Relaxed structures: P4/mmm FePt(001) on I41md NbAs(001)

8 cells of FePt(001) on 5 of NbAs(001), with [1-10] along [2-10]; the film is strained by +0.1% and +0.1% in the plane and −0.1% along its normal. The learned potential PET-MAD placed the film on the substrate, for up to three pairs of terminations. DFT then relaxed up to 6 Å on each side of the interface, with the rest of the substrate held and the rest of the film rigid, and the same atoms of each slab alone.

The interface (20 As, 32 Fe, 20 Nb and 32 Pt atoms), relaxed in r2SCAN+rVV10:
104
Lattice="3.4535 6.9071 0 -6.9071 3.4535 0 0 0 38.4" pbc="T T F"
As -1.729 1.72 6.861
As -5.183 5.173 6.861
As -1.729 5.173 6.861
As 1.724 5.173 6.861
As -1.729 8.627 6.861
Nb -3.453 3.447 7.785
Nb 0 3.447 7.785
Nb -3.453 6.901 7.785
Nb 0 6.901 7.785
Nb -3.453 10.354 7.785
As 0.001 1.72 9.784
As -3.453 5.173 9.784
As 0.001 5.173 9.784
As -3.453 8.627 9.784
As 0.001 8.627 9.784
Nb -5.179 3.448 10.757
Nb -1.725 3.448 10.757
Nb -5.179 6.902 10.757
Nb -1.725 6.902 10.757
Nb 1.728 6.902 10.757
As -3.452 3.446 12.717
As -0.001 3.451 12.714
As -3.457 6.902 12.716
As 0.002 6.903 12.718
As -3.446 10.351 12.714
Nb -1.712 1.714 13.678
Nb -5.182 5.171 13.685
Nb -1.739 5.189 13.684
Nb 1.727 5.18 13.67
Nb -1.722 8.617 13.687
As -1.722 3.465 15.644
As 1.737 3.477 15.648
As -5.198 3.396 15.671
As -1.763 6.909 15.693
As 1.771 6.896 15.657
Nb -3.364 1.698 16.599
Nb 0.032 1.789 16.562
Nb -3.515 5.1 16.582
Nb -0.037 5.215 16.56
Nb -3.469 8.62 16.626
Fe -1.797 3.516 18.458
Fe -1.101 0.627 18.584
Fe -4.723 2.757 18.561
Fe -5.278 5.308 18.634
Fe -0.216 6.916 18.649
Fe 0.95 4.317 18.674
Fe -2.661 6.307 18.658
Fe -3.614 8.65 18.937
Pt -2.746 1.796 20.299
Pt -0.163 2.627 20.34
Pt -3.574 4.367 20.331
Pt -1.006 5.207 20.396
Pt -6.199 3.54 20.518
Pt 1.549 6.091 20.579
Pt -4.448 6.926 20.62
Pt -1.84 7.842 20.58
Fe -1.068 0.998 22.303
Fe -4.384 2.716 22.301
Fe -1.879 3.478 22.276
Fe 0.633 4.296 22.32
Fe -5.333 5.198 22.337
Fe -2.669 6.01 22.32
Fe -0.14 6.975 22.341
Fe -3.588 8.72 22.363
Pt -2.735 1.777 24.17
Pt -0.145 2.64 24.17
Pt -6.189 3.504 24.17
Pt -3.599 4.367 24.17
Pt -1.009 5.23 24.17
Pt 1.581 6.094 24.17
Pt -4.462 6.957 24.17
Pt -1.872 7.82 24.17
Fe -1.009 0.913 26.022
Fe -4.462 2.64 26.022
Fe -1.872 3.503 26.022
Fe 0.718 4.367 26.022
Fe -5.326 5.23 26.022
Fe -2.735 6.094 26.022
Fe -0.145 6.957 26.022
Fe -3.599 8.684 26.022
Pt -2.735 1.777 27.875
Pt -0.145 2.64 27.875
Pt -6.189 3.504 27.875
Pt -3.599 4.367 27.875
Pt -1.009 5.23 27.875
Pt 1.581 6.094 27.875
Pt -4.462 6.957 27.875
Pt -1.872 7.82 27.875
Fe -1.009 0.913 29.727
Fe -4.462 2.64 29.727
Fe -1.872 3.503 29.727
Fe 0.718 4.367 29.727
Fe -5.326 5.23 29.727
Fe -2.735 6.094 29.727
Fe -0.145 6.957 29.727
Fe -3.599 8.684 29.727
Pt -2.735 1.777 31.579
Pt -0.145 2.64 31.579
Pt -6.189 3.504 31.579
Pt -3.599 4.367 31.579
Pt -1.009 5.23 31.579
Pt 1.581 6.094 31.579
Pt -4.462 6.957 31.579
Pt -1.872 7.82 31.579

The strained slab of P4/mmm FePt(001) alone (32 Fe and 32 Pt atoms), relaxed in r2SCAN+rVV10:
64
Lattice="3.4535 6.9071 0 -6.9071 3.4535 0 0 0 26.88" pbc="T T F"
Fe -1.008 0.945 6.974
Fe -4.462 2.671 6.974
Fe -1.871 3.535 6.974
Fe 0.719 4.398 6.974
Fe -5.325 5.262 6.974
Fe -2.735 6.125 6.974
Fe -0.145 6.989 6.974
Fe -3.598 8.715 6.974
Pt -2.735 1.808 8.799
Pt -0.145 2.672 8.799
Pt -6.188 3.535 8.799
Pt -3.598 4.399 8.799
Pt -1.008 5.262 8.799
Pt 1.582 6.125 8.799
Pt -4.462 6.989 8.799
Pt -1.872 7.852 8.799
Fe -1.008 0.945 10.662
Fe -4.462 2.672 10.662
Fe -1.871 3.535 10.662
Fe 0.719 4.399 10.662
Fe -5.325 5.262 10.662
Fe -2.735 6.125 10.662
Fe -0.145 6.989 10.662
Fe -3.598 8.715 10.662
Pt -2.735 1.808 12.514
Pt -0.145 2.672 12.514
Pt -6.188 3.535 12.514
Pt -3.598 4.399 12.514
Pt -1.008 5.262 12.514
Pt 1.582 6.125 12.514
Pt -4.462 6.989 12.514
Pt -1.872 7.852 12.514
Fe -1.008 0.945 14.366
Fe -4.462 2.672 14.366
Fe -1.872 3.535 14.366
Fe 0.719 4.399 14.366
Fe -5.325 5.262 14.366
Fe -2.735 6.125 14.366
Fe -0.145 6.989 14.366
Fe -3.598 8.715 14.366
Pt -2.735 1.808 16.218
Pt -0.145 2.672 16.218
Pt -6.188 3.535 16.218
Pt -3.598 4.399 16.218
Pt -1.008 5.262 16.218
Pt 1.582 6.125 16.218
Pt -4.462 6.989 16.218
Pt -1.872 7.852 16.218
Fe -1.008 0.945 18.071
Fe -4.462 2.672 18.071
Fe -1.872 3.535 18.071
Fe 0.719 4.399 18.071
Fe -5.325 5.262 18.071
Fe -2.735 6.125 18.071
Fe -0.145 6.989 18.071
Fe -3.598 8.715 18.071
Pt -2.735 1.808 19.923
Pt -0.145 2.672 19.923
Pt -6.188 3.535 19.923
Pt -3.598 4.399 19.923
Pt -1.008 5.262 19.923
Pt 1.582 6.125 19.923
Pt -4.462 6.989 19.923
Pt -1.872 7.852 19.923

The interface (20 As, 32 Fe, 20 Nb and 32 Pt atoms), relaxed in r2SCAN+rVV10:
104
Lattice="3.4535 6.9071 0 -6.9071 3.4535 0 0 0 38.4" pbc="T T F"
As -1.729 1.72 6.741
As -5.183 5.173 6.741
As -1.729 5.173 6.741
As 1.724 5.173 6.741
As -1.729 8.627 6.741
Nb -3.453 3.447 7.665
Nb 0 3.447 7.665
Nb -3.453 6.901 7.665
Nb 0 6.901 7.665
Nb -3.453 10.354 7.665
As 0.001 1.72 9.665
As -3.453 5.173 9.665
As 0.001 5.173 9.665
As -3.453 8.627 9.665
As 0.001 8.627 9.665
Nb -5.179 3.448 10.637
Nb -1.725 3.448 10.637
Nb -5.179 6.902 10.637
Nb -1.725 6.902 10.637
Nb 1.728 6.902 10.637
As -3.454 3.445 12.6
As -0.001 3.449 12.592
As -3.452 6.898 12.596
As 0.01 6.899 12.599
As -3.454 10.352 12.596
Nb -1.721 1.726 13.579
Nb -5.193 5.183 13.555
Nb -1.726 5.172 13.556
Nb 1.736 5.168 13.567
Nb -1.718 8.613 13.564
As -5.21 3.438 15.506
As 1.679 3.46 15.547
As -1.689 6.865 15.541
As 1.748 6.873 15.548
As -1.678 3.5 15.553
Nb -0.003 1.68 16.495
Nb -3.421 1.799 16.527
Nb -3.523 5.161 16.48
Nb -3.401 8.548 16.502
Nb 0.028 5.234 16.554
Pt -5.264 3.054 18.375
Pt -1.759 1.293 18.625
Pt -2.631 3.888 18.631
Pt -0.94 7.316 18.58
Pt -3.5 6.514 18.747
Pt 2.479 5.644 18.789
Pt 0.829 2.196 18.851
Pt -0.076 4.734 19.029
Fe -3.59 2.16 20.431
Fe 0.007 0.416 20.518
Fe -1.016 2.891 20.549
Fe -4.3 4.647 20.48
Fe 0.736 6.638 20.542
Fe -2.564 8.341 20.47
Fe 1.769 3.909 20.591
Fe -1.89 5.65 20.56
Pt 0.814 2.171 22.325
Pt -0.059 4.762 22.296
Pt 2.535 5.639 22.342
Pt -1.791 1.301 22.389
Pt -5.229 3.042 22.384
Pt -2.645 3.886 22.365
Pt -3.511 6.492 22.37
Pt -0.937 7.362 22.366
Fe -0.058 0.446 24.215
Fe -3.512 2.173 24.215
Fe -0.922 3.036 24.215
Fe 1.669 3.899 24.215
Fe -4.375 4.763 24.215
Fe -1.785 5.626 24.215
Fe 0.805 6.49 24.215
Fe -2.648 8.216 24.215
Pt -1.785 1.309 26.067
Pt 0.805 2.173 26.067
Pt -5.239 3.036 26.067
Pt -2.648 3.899 26.067
Pt -0.058 4.763 26.067
Pt 2.532 5.626 26.067
Pt -3.512 6.49 26.067
Pt -0.922 7.353 26.067
Fe -0.058 0.446 27.919
Fe -3.512 2.173 27.919
Fe -0.922 3.036 27.919
Fe 1.669 3.899 27.919
Fe -4.375 4.763 27.919
Fe -1.785 5.626 27.919
Fe 0.805 6.49 27.919
Fe -2.648 8.216 27.919
Pt -1.785 1.309 29.772
Pt 0.805 2.173 29.772
Pt -5.239 3.036 29.772
Pt -2.648 3.899 29.772
Pt -0.058 4.763 29.772
Pt 2.532 5.626 29.772
Pt -3.512 6.49 29.772
Pt -0.922 7.353 29.772
Fe -0.058 0.446 31.624
Fe -3.512 2.173 31.624
Fe -0.922 3.036 31.624
Fe 1.669 3.899 31.624
Fe -4.375 4.763 31.624
Fe -1.785 5.626 31.624
Fe 0.805 6.49 31.624
Fe -2.648 8.216 31.624

The strained slab of P4/mmm FePt(001) alone (32 Fe and 32 Pt atoms), relaxed in r2SCAN+rVV10:
64
Lattice="3.4535 6.9071 0 -6.9071 3.4535 0 0 0 26.88" pbc="T T F"
Pt -1.776 1.323 7.036
Pt 0.814 2.187 7.036
Pt -5.229 3.05 7.036
Pt -2.639 3.914 7.036
Pt -0.049 4.777 7.036
Pt 2.541 5.64 7.036
Pt -3.503 6.504 7.036
Pt -0.912 7.367 7.036
Fe -0.049 0.46 8.789
Fe -3.502 2.187 8.789
Fe -0.912 3.05 8.789
Fe 1.678 3.914 8.789
Fe -4.366 4.777 8.789
Fe -1.776 5.64 8.789
Fe 0.814 6.504 8.789
Fe -2.639 8.23 8.789
Pt -1.775 1.323 10.671
Pt 0.815 2.187 10.671
Pt -5.229 3.05 10.671
Pt -2.639 3.914 10.671
Pt -0.049 4.777 10.671
Pt 2.541 5.64 10.671
Pt -3.502 6.504 10.671
Pt -0.912 7.367 10.671
Fe -0.049 0.46 12.514
Fe -3.502 2.187 12.514
Fe -0.912 3.05 12.514
Fe 1.678 3.913 12.514
Fe -4.366 4.777 12.514
Fe -1.775 5.64 12.514
Fe 0.815 6.504 12.514
Fe -2.639 8.23 12.514
Pt -1.775 1.323 14.366
Pt 0.815 2.187 14.366
Pt -5.229 3.05 14.366
Pt -2.639 3.914 14.366
Pt -0.049 4.777 14.366
Pt 2.541 5.64 14.366
Pt -3.502 6.504 14.366
Pt -0.912 7.367 14.366
Fe -0.049 0.46 16.218
Fe -3.502 2.187 16.218
Fe -0.912 3.05 16.218
Fe 1.678 3.913 16.218
Fe -4.366 4.777 16.218
Fe -1.775 5.64 16.218
Fe 0.815 6.504 16.218
Fe -2.639 8.23 16.218
Pt -1.775 1.323 18.071
Pt 0.815 2.187 18.071
Pt -5.229 3.05 18.071
Pt -2.639 3.914 18.071
Pt -0.049 4.777 18.071
Pt 2.541 5.64 18.071
Pt -3.502 6.504 18.071
Pt -0.912 7.367 18.071
Fe -0.049 0.46 19.923
Fe -3.502 2.187 19.923
Fe -0.912 3.05 19.923
Fe 1.678 3.913 19.923
Fe -4.366 4.777 19.923
Fe -1.775 5.64 19.923
Fe 0.815 6.504 19.923
Fe -2.639 8.23 19.923
